Relaxed structures from a DFT study of these cases:
- tetrakis(tert-butoxo)hafnium adsorbed on a full inhibitor layer of ethanol (bound by EtOH → C2H5O* + ½ H2; 5.7 per nm²) on bare Ru(0001)
- the reaction Hf(OtBu)4 → C16H35HfO4* + H* (by C-H scission; Hf(OtBu)4 = tetrakis(tert-butoxo)hafnium) at a full inhibitor layer of ethanol (bound by EtOH → C2H5O* + ½ H2; 5.7 per nm²) on bare Ru(0001)
- the reaction Hf(OtBu)4 → Hf(OtBu)3* + OtBu* (Hf(OtBu)4 = tetrakis(tert-butoxo)hafnium) at a full inhibitor layer of ethanol (bound by EtOH → C2H5O* + ½ H2; 5.7 per nm²) on bare Ru(0001)
- the reaction [C2H5O]* + Hf(OtBu)4 → OtBu* + [C2H5O]Hf(OtBu)3 (Hf(OtBu)4 = tetrakis(tert-butoxo)hafnium) at a full inhibitor layer of ethanol (bound by EtOH → C2H5O* + ½ H2; 5.7 per nm²) on bare Ru(0001)
- tetrakis(tert-butoxo)hafnium adsorbed on a full inhibitor layer of ethanol (bound by EtOH → C2H5O* + ½ H2; 5.7 per nm²), less one molecule per cell, on bare Ru(0001)
- the reaction Hf(OtBu)4 → C16H35HfO4* + H* (by C-H scission; Hf(OtBu)4 = tetrakis(tert-butoxo)hafnium) at a full inhibitor layer of ethanol (bound by EtOH → C2H5O* + ½ H2; 5.7 per nm²), less one molecule per cell, on bare Ru(0001)
- the reaction [C2H5O]* + Hf(OtBu)4 → OtBu* + [C2H5O]Hf(OtBu)3 (Hf(OtBu)4 = tetrakis(tert-butoxo)hafnium) at a full inhibitor layer of ethanol (bound by EtOH → C2H5O* + ½ H2; 5.7 per nm²), less one molecule per cell, on bare Ru(0001)
- the reaction Hf(OtBu)4 → Hf(OtBu)3* + OtBu* (Hf(OtBu)4 = tetrakis(tert-butoxo)hafnium) at a full inhibitor layer of ethanol (bound by EtOH → C2H5O* + ½ H2; 5.7 per nm²), less one molecule per cell, on bare Ru(0001)

They can include metastable forms and reference structures, such as a clean host or a free molecule. Learned potentials proposed many of the starting structures, and made any amorphous part.

A slab (C34H81HfO13Ru100), relaxed in r2SCAN+rVV10 with the first 50 atoms held:
229
Lattice="13.485 0 0 -6.7425 11.6784 0 0 0 32.5" pbc="T T F"
Ru 0 1.557 6
Ru 2.697 1.557 6
Ru 5.394 1.557 6
Ru 8.091 1.557 6
Ru 10.788 1.557 6
Ru -1.349 3.893 6
Ru 1.348 3.893 6
Ru 4.045 3.893 6
Ru 6.742 3.893 6
Ru 9.439 3.893 6
Ru -2.697 6.229 6
Ru 0 6.229 6
Ru 2.697 6.229 6
Ru 5.394 6.229 6
Ru 8.091 6.229 6
Ru -4.046 8.564 6
Ru -1.349 8.564 6
Ru 1.348 8.564 6
Ru 4.045 8.564 6
Ru 6.742 8.564 6
Ru -5.394 10.9 6
Ru -2.697 10.9 6
Ru 0 10.9 6
Ru 2.697 10.9 6
Ru 5.394 10.9 6
Ru 1.348 0.779 8.126
Ru 4.045 0.779 8.126
Ru 6.742 0.779 8.126
Ru 9.439 0.779 8.126
Ru 12.136 0.779 8.126
Ru 0 3.114 8.126
Ru 2.697 3.114 8.126
Ru 5.394 3.114 8.126
Ru 8.091 3.114 8.126
Ru 10.788 3.114 8.126
Ru -1.349 5.45 8.126
Ru 1.348 5.45 8.126
Ru 4.045 5.45 8.126
Ru 6.742 5.45 8.126
Ru 9.439 5.45 8.126
Ru -2.697 7.786 8.126
Ru 0 7.786 8.126
Ru 2.697 7.786 8.126
Ru 5.394 7.786 8.126
Ru 8.091 7.786 8.126
Ru -4.046 10.121 8.126
Ru -1.349 10.121 8.126
Ru 1.348 10.121 8.126
Ru 4.045 10.121 8.126
Ru 6.742 10.121 8.126
Ru 0.016 1.548 10.247
Ru 2.679 1.548 10.244
Ru -1.351 3.906 10.248
Ru 4.054 3.904 10.242
Ru 0.004 6.226 10.223
Ru 8.105 6.238 10.245
Ru -4.051 8.55 10.241
Ru -1.334 8.565 10.248
Ru 6.744 8.561 10.22
Ru -0.01 10.898 10.247
Ru 2.71 10.892 10.242
Ru 10.777 1.55 10.252
Ru 5.401 1.555 10.253
Ru 8.09 1.571 10.26
Ru 1.353 3.898 10.276
Ru 6.743 3.877 10.254
Ru 9.44 3.887 10.253
Ru -2.691 6.216 10.274
Ru 2.701 6.216 10.271
Ru 5.387 6.22 10.274
Ru 1.343 8.564 10.268
Ru 4.049 8.57 10.265
Ru -5.398 10.915 10.282
Ru -2.691 10.907 10.251
Ru 5.388 10.896 10.282
Ru 4.049 0.82 12.296
Ru 6.776 0.754 12.309
Ru 9.396 0.763 12.307
Ru 12.124 0.814 12.294
Ru -0.032 3.093 12.286
Ru 2.748 3.115 12.292
Ru 5.354 3.098 12.31
Ru 10.834 3.088 12.304
Ru 8.106 3.162 12.327
Ru 6.759 5.417 12.292
Ru 9.421 5.425 12.302
Ru -1.322 5.472 12.315
Ru 1.343 5.456 12.324
Ru 4.041 5.467 12.302
Ru -2.724 7.814 12.286
Ru 0.012 7.754 12.308
Ru 2.728 7.768 12.304
Ru 5.411 7.769 12.298
Ru 8.052 7.795 12.298
Ru -4.002 10.107 12.283
Ru -1.387 10.083 12.315
Ru 1.308 10.148 12.284
Ru 6.739 10.078 12.294
Ru 1.344 0.76 12.382
Ru 4.012 10.107 12.373
O 6.721 8.5 13.843
O -1.334 2.375 13.85
O 4.023 2.377 13.863
O 8.247 4.648 13.924
O 0.007 6.256 13.86
O -2.695 9.304 13.858
O 1.325 11.671 13.862
O 1.39 0.84 14.364
H 3.163 7.97 14.366
O 3.892 9.927 14.387
H 1.951 9.249 14.655
C 3.004 8.989 14.87
H -5.224 10.537 14.906
H 6.632 11.204 14.916
H 4.1 4.737 15.04
H -3.162 5.981 15.022
H 6.661 6.218 15.181
H 5.039 6.896 15.209
C -5.801 11.447 15.151
C -1.313 2.455 15.271
C 3.869 2.617 15.261
H 9.396 3.712 15.34
C 8.721 4.573 15.266
C 0.058 6.294 15.289
C 6.599 8.367 15.258
C -2.618 9.342 15.276
H -3.197 11.401 15.33
C 1.233 11.652 15.282
H 6.386 1.412 15.357
H 5.597 3.885 15.431
H 0.928 4.332 15.442
H 2.1 5.655 15.445
H -1.455 11.136 15.363
H 10.187 1.689 15.502
H 7.997 2.107 15.488
H 2.796 2.605 15.479
H 11.436 0.448 15.558
H -0.287 2.246 15.586
H -1.564 3.488 15.551
C 4.523 3.922 15.638
H 8.82 6.709 15.591
C 6.047 7.009 15.615
H 0.276 7.326 15.593
H -1.789 8.692 15.583
H 5.936 9.169 15.599
H 0.614 10.793 15.568
C 9.458 5.828 15.677
H -0.935 6.031 15.67
H 7.591 8.526 15.698
H -3.549 8.923 15.681
C -2.411 10.763 15.737
H 2.24 11.488 15.675
C 7.379 1.262 15.789
H 4.326 1.78 15.799
C 1.116 5.346 15.805
C 11.194 1.47 15.863
H 7.862 4.39 15.925
C 3.15 8.765 16.369
C 1.089 0.071 16.633
H 4.163 8.471 16.635
H 4.367 4.148 16.696
H 9.799 5.741 16.714
H 6.01 6.877 16.699
H 2.464 7.98 16.7
H -2.421 10.826 16.829
H 2.111 0.367 16.871
H 7.297 1.25 16.88
H 1.126 5.333 16.899
H 2.91 9.687 16.905
H 0.423 0.874 16.954
H 11.197 1.528 16.955
H -5.891 10.864 17.23
H -0.442 9.547 17.356
H -1.931 7.5 17.544
H 2.512 2.462 17.836
H 4.869 1.497 17.859
H 8.249 7.816 17.894
H 6.184 9.282 17.978
H -0.578 6.673 18.338
H 0.873 8.811 18.285
C -0.061 9.37 18.363
C -1.46 7.294 18.507
H 5.414 2.896 18.8
H 7.352 6.548 18.751
H 0.152 10.338 18.824
C 4.991 1.891 18.869
C 2.644 2.794 18.867
H 2.985 3.832 18.858
C 7.981 7.432 18.881
H 5.264 8.117 18.941
C 5.976 8.944 18.994
H -2.167 6.732 19.121
C -1.083 8.603 19.195
O -2.253 9.393 19.311
H 5.7 1.253 19.403
H 1.675 2.749 19.367
H 8.9 7.132 19.389
H 5.514 9.769 19.54
O 3.138 0.579 19.597
C 3.646 1.9 19.592
C 7.264 8.512 19.687
O -5.37 9.641 19.779
Hf -3.641 10.413 20.17
H 0.363 7.719 20.551
C -0.539 8.332 20.595
C 3.822 2.358 21.037
H 4.21 3.378 21.081
H 6.319 7.137 21.078
C 6.965 8.017 21.099
H -0.298 9.273 21.095
H -1.288 7.808 21.193
H 4.52 1.698 21.557
H 2.864 2.327 21.561
H 7.894 7.751 21.609
H 6.467 8.8 21.674
O -3.322 10.334 22.053
H -3.544 8.091 23.406
H -1.872 8.669 23.512
H -5.453 9.743 23.502
C -3.352 10.241 23.464
H -1.399 11.144 23.646
H -5.115 11.479 23.6
H 3.999 0.616 23.742
C -2.892 8.841 23.859
C -4.784 10.492 23.928
C -2.409 11.297 24.031
H -2.917 8.714 24.942
H -4.855 10.445 25.017
H -2.377 11.244 25.121

A slab (C34H81HfO13Ru100), relaxed in r2SCAN+rVV10 with the first 50 atoms held:
229
Lattice="13.485 0 0 -6.7425 11.6784 0 0 0 32.5" pbc="T T F"
Ru 0 1.557 6
Ru 2.697 1.557 6
Ru 5.394 1.557 6
Ru 8.091 1.557 6
Ru 10.788 1.557 6
Ru -1.349 3.893 6
Ru 1.348 3.893 6
Ru 4.045 3.893 6
Ru 6.742 3.893 6
Ru 9.439 3.893 6
Ru -2.697 6.229 6
Ru 0 6.229 6
Ru 2.697 6.229 6
Ru 5.394 6.229 6
Ru 8.091 6.229 6
Ru -4.046 8.564 6
Ru -1.349 8.564 6
Ru 1.348 8.564 6
Ru 4.045 8.564 6
Ru 6.742 8.564 6
Ru -5.394 10.9 6
Ru -2.697 10.9 6
Ru 0 10.9 6
Ru 2.697 10.9 6
Ru 5.394 10.9 6
Ru 1.348 0.779 8.126
Ru 4.045 0.779 8.126
Ru 6.742 0.779 8.126
Ru 9.439 0.779 8.126
Ru 12.136 0.779 8.126
Ru 0 3.114 8.126
Ru 2.697 3.114 8.126
Ru 5.394 3.114 8.126
Ru 8.091 3.114 8.126
Ru 10.788 3.114 8.126
Ru -1.349 5.45 8.126
Ru 1.348 5.45 8.126
Ru 4.045 5.45 8.126
Ru 6.742 5.45 8.126
Ru 9.439 5.45 8.126
Ru -2.697 7.786 8.126
Ru 0 7.786 8.126
Ru 2.697 7.786 8.126
Ru 5.394 7.786 8.126
Ru 8.091 7.786 8.126
Ru -4.046 10.121 8.126
Ru -1.349 10.121 8.126
Ru 1.348 10.121 8.126
Ru 4.045 10.121 8.126
Ru 6.742 10.121 8.126
Ru 0.016 1.548 10.247
Ru 2.679 1.547 10.245
Ru -1.351 3.906 10.248
Ru 4.054 3.903 10.243
Ru 0.004 6.226 10.224
Ru 8.105 6.239 10.245
Ru -4.052 8.55 10.24
Ru -1.334 8.566 10.248
Ru 6.744 8.56 10.22
Ru -0.01 10.898 10.247
Ru 2.71 10.892 10.242
Ru 10.777 1.549 10.252
Ru 5.401 1.555 10.253
Ru 8.09 1.571 10.26
Ru 1.353 3.898 10.277
Ru 6.744 3.877 10.254
Ru 9.44 3.887 10.253
Ru -2.691 6.216 10.274
Ru 2.701 6.216 10.271
Ru 5.387 6.22 10.274
Ru 1.343 8.564 10.269
Ru 4.049 8.569 10.264
Ru -5.398 10.915 10.282
Ru -2.691 10.906 10.251
Ru 5.388 10.896 10.282
Ru 4.048 0.821 12.296
Ru 6.776 0.755 12.309
Ru 9.395 0.762 12.307
Ru 12.125 0.814 12.296
Ru -0.033 3.092 12.286
Ru 2.749 3.115 12.293
Ru 5.355 3.098 12.31
Ru 10.834 3.088 12.305
Ru 8.106 3.161 12.328
Ru 6.759 5.418 12.293
Ru 9.42 5.424 12.302
Ru -1.323 5.472 12.315
Ru 1.343 5.455 12.325
Ru 4.039 5.467 12.303
Ru -2.724 7.814 12.286
Ru 0.011 7.753 12.308
Ru 2.727 7.769 12.305
Ru 5.411 7.769 12.299
Ru 8.052 7.796 12.299
Ru -4.003 10.106 12.283
Ru -1.387 10.082 12.315
Ru 1.308 10.149 12.284
Ru 6.738 10.078 12.295
Ru 1.344 0.76 12.384
Ru 4.012 10.106 12.373
O -1.334 2.373 13.85
O 6.72 8.5 13.844
O 4.025 2.376 13.864
O 8.25 4.65 13.925
O 0.007 6.256 13.861
O -2.694 9.3 13.856
O 1.326 11.671 13.862
O 1.399 0.842 14.365
H 3.158 7.969 14.361
O 3.89 9.926 14.387
H 1.948 9.25 14.652
C 3 8.988 14.867
H -5.213 10.538 14.909
H 6.644 11.206 14.928
H 4.094 4.738 15.046
H -3.167 6.003 15.016
H 6.662 6.218 15.181
H 5.038 6.892 15.204
C -5.787 11.449 15.155
C -1.303 2.448 15.27
C 3.879 2.615 15.262
H 9.412 3.725 15.337
C 8.73 4.58 15.265
C 0.056 6.296 15.29
C 6.595 8.368 15.259
C -2.603 9.337 15.273
H -1.433 11.125 15.334
H -3.173 11.397 15.342
C 1.246 11.657 15.283
H 6.4 1.417 15.369
H 5.601 3.894 15.415
H 10.193 1.697 15.519
H 8.012 2.112 15.482
H 2.808 2.598 15.488
H 0.929 4.336 15.451
H 2.098 5.661 15.452
H 11.433 0.445 15.551
H -0.276 2.232 15.577
H -1.546 3.482 15.556
C 4.53 3.924 15.635
H 8.811 6.717 15.593
C 6.045 7.008 15.613
H 0.271 7.329 15.592
H -1.775 8.681 15.572
H 5.928 9.167 15.597
H 0.628 10.799 15.577
C 9.457 5.842 15.674
H -0.937 6.032 15.67
H 7.585 8.528 15.703
H -3.532 8.924 15.689
C -2.381 10.755 15.731
H 2.256 11.493 15.668
C 7.397 1.268 15.791
H 4.345 1.782 15.798
C 1.114 5.351 15.811
C 11.203 1.467 15.865
H 7.875 4.39 15.928
C 3.144 8.758 16.365
C 1.111 0.074 16.637
H 4.158 8.466 16.629
H 4.384 4.145 16.696
H 9.803 5.755 16.709
H 6.006 6.874 16.698
H 2.459 7.972 16.693
H -2.364 10.814 16.823
H 2.136 0.366 16.868
H 7.326 1.259 16.883
H 1.123 5.344 16.905
H 2.902 9.678 16.905
H 0.452 0.882 16.959
H 11.22 1.518 16.958
H -5.87 10.87 17.237
H -0.387 9.479 17.339
H -1.987 7.534 17.547
H 4.805 1.37 17.872
H 2.504 2.452 17.876
H 6.164 9.262 17.937
H 8.141 7.661 17.977
H 0.87 8.7 18.312
H -0.705 6.644 18.389
C -0.033 9.311 18.358
C -1.551 7.322 18.524
H 5.451 2.769 18.747
H 3.067 3.833 18.836
H 0.224 10.278 18.796
C 4.977 1.791 18.864
C 2.679 2.813 18.89
H 7.164 6.52 18.921
C 7.845 7.372 18.988
H 5.18 8.207 18.964
C 5.931 9 18.97
H -2.304 6.819 19.135
C -1.108 8.622 19.191
O -2.232 9.482 19.272
H 5.667 1.133 19.399
H 1.723 2.831 19.417
H 8.74 7.055 19.528
H 5.506 9.88 19.457
C 3.657 1.897 19.622
O 3.082 0.606 19.699
C 7.193 8.553 19.702
O -5.377 9.633 19.704
Hf -3.667 10.41 20.163
H 0.263 7.678 20.585
C -0.596 8.352 20.603
C 3.897 2.402 21.043
H 4.343 3.399 21.036
C 6.868 8.191 21.149
H -0.295 9.287 21.08
H 6.162 7.36 21.198
H -1.384 7.897 21.207
H 4.571 1.725 21.57
H 2.953 2.447 21.589
H 7.781 7.903 21.675
H 6.431 9.051 21.66
O -3.378 10.207 22.041
H 4.709 0.266 23.517
C -3.338 10.224 23.454
H -1.186 10.388 23.486
H 2.195 0.329 23.567
H -2.5 8.236 23.559
H -4.271 8.283 23.613
H -5.473 10.497 23.611
C -3.361 8.781 23.949
C -2.051 10.918 23.888
C -4.56 10.987 23.955
H -3.329 8.744 25.04
H -1.97 10.942 24.976
H -4.577 11.03 25.046

A slab (C34H81HfO13Ru100), relaxed in r2SCAN+rVV10 with the first 50 atoms held:
229
Lattice="13.485 0 0 -6.7425 11.6784 0 0 0 32.5" pbc="T T F"
Ru 0 1.557 6
Ru 2.697 1.557 6
Ru 5.394 1.557 6
Ru 8.091 1.557 6
Ru 10.788 1.557 6
Ru -1.349 3.893 6
Ru 1.348 3.893 6
Ru 4.045 3.893 6
Ru 6.742 3.893 6
Ru 9.439 3.893 6
Ru -2.697 6.229 6
Ru 0 6.229 6
Ru 2.697 6.229 6
Ru 5.394 6.229 6
Ru 8.091 6.229 6
Ru -4.046 8.564 6
Ru -1.349 8.564 6
Ru 1.348 8.564 6
Ru 4.045 8.564 6
Ru 6.742 8.564 6
Ru -5.394 10.9 6
Ru -2.697 10.9 6
Ru 0 10.9 6
Ru 2.697 10.9 6
Ru 5.394 10.9 6
Ru 1.348 0.779 8.126
Ru 4.045 0.779 8.126
Ru 6.742 0.779 8.126
Ru 9.439 0.779 8.126
Ru 12.136 0.779 8.126
Ru 0 3.114 8.126
Ru 2.697 3.114 8.126
Ru 5.394 3.114 8.126
Ru 8.091 3.114 8.126
Ru 10.788 3.114 8.126
Ru -1.349 5.45 8.126
Ru 1.348 5.45 8.126
Ru 4.045 5.45 8.126
Ru 6.742 5.45 8.126
Ru 9.439 5.45 8.126
Ru -2.697 7.786 8.126
Ru 0 7.786 8.126
Ru 2.697 7.786 8.126
Ru 5.394 7.786 8.126
Ru 8.091 7.786 8.126
Ru -4.046 10.121 8.126
Ru -1.349 10.121 8.126
Ru 1.348 10.121 8.126
Ru 4.045 10.121 8.126
Ru 6.742 10.121 8.126
Ru 10.778 1.548 10.246
Ru 0.015 1.55 10.244
Ru 8.098 1.554 10.234
Ru -1.351 3.91 10.237
Ru 6.731 3.879 10.235
Ru 9.439 3.894 10.236
Ru 0 6.224 10.225
Ru 8.105 6.24 10.247
Ru -4.05 8.553 10.236
Ru -1.339 8.561 10.246
Ru 6.739 8.558 10.226
Ru -2.691 10.915 10.241
Ru 2.696 1.548 10.261
Ru 5.389 1.553 10.26
Ru 1.359 3.897 10.271
Ru 4.043 3.902 10.26
Ru -2.696 6.215 10.273
Ru 2.702 6.218 10.27
Ru 5.375 6.225 10.275
Ru 1.349 8.569 10.266
Ru 4.042 8.57 10.268
Ru -5.393 10.918 10.277
Ru -0.014 10.895 10.264
Ru 2.709 10.9 10.255
Ru 5.385 10.898 10.277
Ru 6.848 0.763 12.322
Ru 9.371 0.801 12.317
Ru 12.113 0.83 12.284
Ru -0.046 3.1 12.28
Ru 2.683 3.115 12.31
Ru 10.836 3.111 12.291
Ru 5.385 3.158 12.308
Ru 8.112 3.176 12.262
Ru 6.77 5.416 12.272
Ru 9.418 5.424 12.313
Ru -1.324 5.483 12.311
Ru 1.307 5.463 12.305
Ru -2.726 7.839 12.274
Ru 0.015 7.763 12.314
Ru 2.705 7.795 12.287
Ru 5.415 7.793 12.298
Ru 8.058 7.799 12.291
Ru -3.997 10.09 12.289
Ru -1.356 10.073 12.302
Ru 1.339 10.082 12.286
Ru 6.745 10.068 12.278
Ru 1.323 0.751 12.365
Ru 4.001 0.778 12.38
Ru 4.034 5.454 12.37
Ru 4.032 10.13 12.385
H 5.451 1.496 13.133
O -1.343 2.443 13.842
O 8.155 4.533 13.886
O -0.071 6.253 13.883
O 6.772 8.471 13.857
O -2.796 9.196 13.917
O 8.087 0.857 14.059
O 0.901 0.753 14.293
H 2.924 3.38 14.384
H 5.296 3.407 14.423
O 4.132 5.559 14.356
O 4.198 10.242 14.376
H 1.155 10.47 14.378
C 3.972 0.654 14.519
H 3.045 0.152 14.772
H 2.632 6.919 14.755
H -5.296 10.528 14.829
H -1.949 11.652 14.751
H 6.447 10.855 14.861
C 1.459 11.417 14.914
H 10.451 4.646 15.013
H 2.2 5.241 14.997
H 2.616 9.079 15.025
C 3.032 5.953 15.116
H -4.121 8.14 15.061
H 4.188 8.308 15.077
C -6.051 11.291 15.081
H 6.25 2.098 15.213
H 8.498 3.018 15.229
C 8.408 4.109 15.232
H 7.715 6.425 15.202
C -3.109 8.546 15.157
C 3.68 9.27 15.242
H 2.514 11.304 15.153
H 1.942 2.198 15.307
C -1.259 2.545 15.263
C 5.351 2.706 15.285
C 2.863 2.772 15.316
C -0.282 6.28 15.299
H 5.951 6.344 15.283
H -2.443 7.687 15.26
C 6.803 8.324 15.279
H -0.39 8.427 15.302
C 4.081 1.874 15.43
H -0.246 2.249 15.539
H -1.401 3.594 15.536
H -1.336 6.046 15.479
H 11.371 0.609 15.602
H 10.191 1.92 15.571
H 0.315 5.478 15.748
C 6.833 6.873 15.654
H 5.941 8.845 15.683
H 7.693 8.833 15.656
H 7.533 4.37 15.833
C 9.661 4.764 15.761
C 11.196 1.646 15.899
H 9.517 5.832 15.929
C 0.07 7.627 15.891
H 1.145 7.797 15.903
H -0.448 11.585 15.943
H 5.433 3.38 16.144
H 2.86 3.503 16.125
C 0.618 11.523 16.165
H -3.624 10.326 16.279
C -2.985 9.449 16.358
H -1.961 9.795 16.502
C 3.415 6.062 16.585
C -5.964 11.612 16.567
H 7.645 0.727 16.745
H 9.983 4.3 16.696
H 4.155 6.847 16.742
H 6.895 6.762 16.741
C 3.821 9.702 16.698
H 1.734 0.405 16.81
O 4.092 1.358 16.771
H 0.782 10.64 16.788
H -0.026 0.6 16.875
H 3.856 5.124 16.93
H -0.304 7.694 16.918
H 3.275 10.626 16.892
H 11.241 1.719 16.991
H 4.866 9.885 16.962
H 2.538 6.279 17.203
H -6.051 10.692 17.153
H -3.278 8.894 17.254
H 3.427 8.931 17.364
H 8.37 2.764 17.69
H 6.619 4.585 17.856
H 1.236 2.795 18.126
Hf 4.584 1.207 18.62
H 0.279 9.405 18.736
C 8.452 2.746 18.778
C 6.738 4.575 18.941
O 6.132 2.273 18.989
H 0.572 1.509 19.142
H 8.702 1.729 19.087
C 0.92 2.543 19.141
H 9.265 3.411 19.077
H 2.92 4.408 19.08
H -1.964 8.381 19.081
O -1.777 11.026 19.052
H 7.5 5.311 19.212
H 0.086 3.193 19.419
C 7.132 3.177 19.409
H 5.789 4.872 19.393
O 3.134 1.851 19.71
C 0.212 9.887 19.713
H 0.777 10.821 19.673
C -2.056 8.877 20.049
C 2.084 2.708 20.114
C 2.602 4.144 20.091
C -1.249 10.171 20.051
H -3.111 9.093 20.228
H 1.829 4.85 20.404
H 0.67 9.23 20.457
H 3.458 4.244 20.761
H -1.701 8.194 20.824
C 7.221 3.123 20.931
H 7.498 2.118 21.256
H 7.969 3.825 21.305
H 5.948 0.121 21.4
H 6.255 3.377 21.372
C -1.363 10.865 21.407
H 1.349 1.262 21.538
C 1.669 2.305 21.526
H -2.408 11.099 21.621
H 0.846 2.927 21.884
H 2.513 2.416 22.21
H -0.974 10.237 22.211

A slab (C32H76HfO12Ru100), relaxed in r2SCAN+rVV10 with the first 50 atoms held:
221
Lattice="13.485 0 0 -6.7425 11.6784 0 0 0 32.5" pbc="T T F"
Ru 0 1.557 6
Ru 2.697 1.557 6
Ru 5.394 1.557 6
Ru 8.091 1.557 6
Ru 10.788 1.557 6
Ru -1.349 3.893 6
Ru 1.348 3.893 6
Ru 4.045 3.893 6
Ru 6.742 3.893 6
Ru 9.439 3.893 6
Ru -2.697 6.229 6
Ru 0 6.229 6
Ru 2.697 6.229 6
Ru 5.394 6.229 6
Ru 8.091 6.229 6
Ru -4.046 8.564 6
Ru -1.349 8.564 6
Ru 1.348 8.564 6
Ru 4.045 8.564 6
Ru 6.742 8.564 6
Ru -5.394 10.9 6
Ru -2.697 10.9 6
Ru 0 10.9 6
Ru 2.697 10.9 6
Ru 5.394 10.9 6
Ru 1.348 0.779 8.126
Ru 4.045 0.779 8.126
Ru 6.742 0.779 8.126
Ru 9.439 0.779 8.126
Ru 12.136 0.779 8.126
Ru 0 3.114 8.126
Ru 2.697 3.114 8.126
Ru 5.394 3.114 8.126
Ru 8.091 3.114 8.126
Ru 10.788 3.114 8.126
Ru -1.349 5.45 8.126
Ru 1.348 5.45 8.126
Ru 4.045 5.45 8.126
Ru 6.742 5.45 8.126
Ru 9.439 5.45 8.126
Ru -2.697 7.786 8.126
Ru 0 7.786 8.126
Ru 2.697 7.786 8.126
Ru 5.394 7.786 8.126
Ru 8.091 7.786 8.126
Ru -4.046 10.121 8.126
Ru -1.349 10.121 8.126
Ru 1.348 10.121 8.126
Ru 4.045 10.121 8.126
Ru 6.742 10.121 8.126
Ru 0.02 1.549 10.24
Ru 2.681 1.549 10.243
Ru 10.777 1.555 10.248
Ru -1.355 3.904 10.245
Ru 4.055 3.905 10.241
Ru 0.003 6.227 10.225
Ru 8.096 6.238 10.242
Ru -4.053 8.554 10.238
Ru -1.331 8.564 10.25
Ru -0.006 10.899 10.247
Ru 2.717 10.887 10.248
Ru 5.404 1.554 10.256
Ru 8.088 1.571 10.263
Ru 1.354 3.902 10.275
Ru 6.737 3.884 10.254
Ru 9.439 3.888 10.255
Ru -2.696 6.215 10.278
Ru 2.7 6.221 10.268
Ru 5.388 6.225 10.263
Ru 1.343 8.564 10.266
Ru 4.054 8.575 10.256
Ru 6.743 8.559 10.259
Ru -5.389 10.907 10.27
Ru -2.692 10.907 10.252
Ru 5.385 10.889 10.274
Ru 4.046 0.825 12.299
Ru 6.775 0.75 12.316
Ru 9.395 0.764 12.304
Ru 12.12 0.823 12.278
Ru -0.025 3.087 12.285
Ru 2.739 3.107 12.29
Ru 5.349 3.102 12.32
Ru 10.835 3.093 12.31
Ru 8.087 3.15 12.322
Ru 6.777 5.445 12.311
Ru 9.422 5.433 12.309
Ru -1.327 5.468 12.311
Ru 1.347 5.456 12.326
Ru 4.043 5.47 12.298
Ru 5.415 7.743 12.295
Ru -2.717 7.815 12.292
Ru 0.018 7.755 12.32
Ru 2.733 7.78 12.301
Ru 8.065 7.785 12.294
Ru -4.007 10.084 12.288
Ru -1.381 10.086 12.314
Ru 1.322 10.148 12.291
Ru 6.754 10.104 12.3
Ru 1.339 0.735 12.368
Ru 4.05 10.089 12.37
O -1.311 2.359 13.833
O -0.043 6.204 13.848
O 3.991 2.375 13.88
O 8.08 4.73 13.871
O -2.666 9.321 13.87
O 1.341 11.649 13.855
H 2.922 8.2 14.337
O 1.249 0.551 14.364
O 4.012 9.993 14.371
H 6.642 10.624 14.355
H 5.324 7.597 14.665
H -5.129 10.22 14.686
C -5.893 10.998 14.864
H 2.634 4.394 15.032
H 7.705 7.11 14.992
C 3.584 8.845 15.006
C -1.305 2.393 15.257
C 3.706 2.546 15.269
H 4.366 4.601 15.344
C 7.965 4.991 15.265
C -0.225 6.16 15.262
H 9.378 6.611 15.317
C -2.576 9.385 15.289
H -1.567 11.273 15.282
C 1.269 11.593 15.276
H 11.207 0.485 15.43
H 6.46 1.391 15.432
H 10.12 1.88 15.412
H -3.32 11.4 15.431
H 2.812 1.953 15.487
H 8.089 2.049 15.541
H -1.265 6.442 15.465
C 4.723 7.98 15.508
H 0.621 10.747 15.54
H -0.312 2.062 15.581
H -1.452 3.437 15.558
C 3.484 4.004 15.602
H 6.931 4.777 15.556
H -0.082 5.122 15.586
C 8.332 6.424 15.577
H 0.647 8.099 15.569
H -1.704 8.795 15.597
H 2.276 11.386 15.65
H -3.475 8.914 15.707
C -2.449 10.82 15.741
C 7.461 1.205 15.833
C 11.079 1.513 15.786
H 4.549 2.14 15.841
H 8.626 4.297 15.802
H 1.771 6.752 15.805
H 2.909 9.106 15.839
C 0.742 7.082 15.962
H 4.352 7.112 16.063
H 5.385 8.565 16.148
C -6.194 11.059 16.354
H 13.183 0.028 16.566
H 8.181 6.64 16.638
H 3.278 4.121 16.67
H 7.067 10.06 16.735
H -2.349 10.875 16.829
H 7.412 1.159 16.925
H 11.051 1.522 16.879
H -5.318 11.445 16.882
H -2.691 4.734 16.957
H 0.539 7.099 17.036
H 6.354 3.504 17.262
H 4.115 10.575 17.333
H 1.638 10.024 17.582
H -0.815 3.222 17.786
C -2.693 5.237 17.927
H -2.037 6.109 17.869
H 5.233 4.631 18.043
H 5.248 1.464 18.142
H 9.776 5.58 18.13
C 6.149 4.054 18.181
H 6.975 4.748 18.359
H 4.561 9.208 18.369
C 4.271 10.262 18.367
H 2.051 8.626 18.586
C 1.835 9.696 18.603
C -0.836 3.752 18.739
H -0.116 4.573 18.695
H 5.093 10.849 18.781
H 3.994 2.466 18.892
C 4.976 2.013 19.045
O 10.348 3.182 19.038
C -2.241 4.278 19.022
O 9.424 0.177 19.144
H 0.934 9.864 19.198
C 3.006 10.479 19.189
C 6.028 3.078 19.345
O 7.276 2.435 19.506
H -0.526 3.06 19.524
Hf 9.103 1.945 19.843
H 4.909 1.305 19.874
C -2.286 4.965 20.385
H -1.6 5.814 20.421
C 5.694 3.813 20.64
H 4.723 4.306 20.569
H 10.189 5.327 20.59
C 3.238 10.081 20.644
H 3.508 9.026 20.726
H 6.453 4.569 20.852
H 4.044 10.68 21.074
H -2.007 4.257 21.168
H 2.332 10.253 21.229
H 5.666 3.109 21.474
O 9.38 1.959 21.734
C 9.3 2.046 23.143
H 7.925 3.708 23.071
H 9.632 4.179 23.134
H 7.286 1.27 23.172
H 8.545 0.033 23.34
H 11.419 2.411 23.335
H 10.966 0.701 23.414
C 8.894 3.469 23.512
C 8.254 1.046 23.625
C 10.674 1.709 23.713
H 8.822 3.587 24.595
H 8.147 1.084 24.711
H 10.669 1.761 24.804
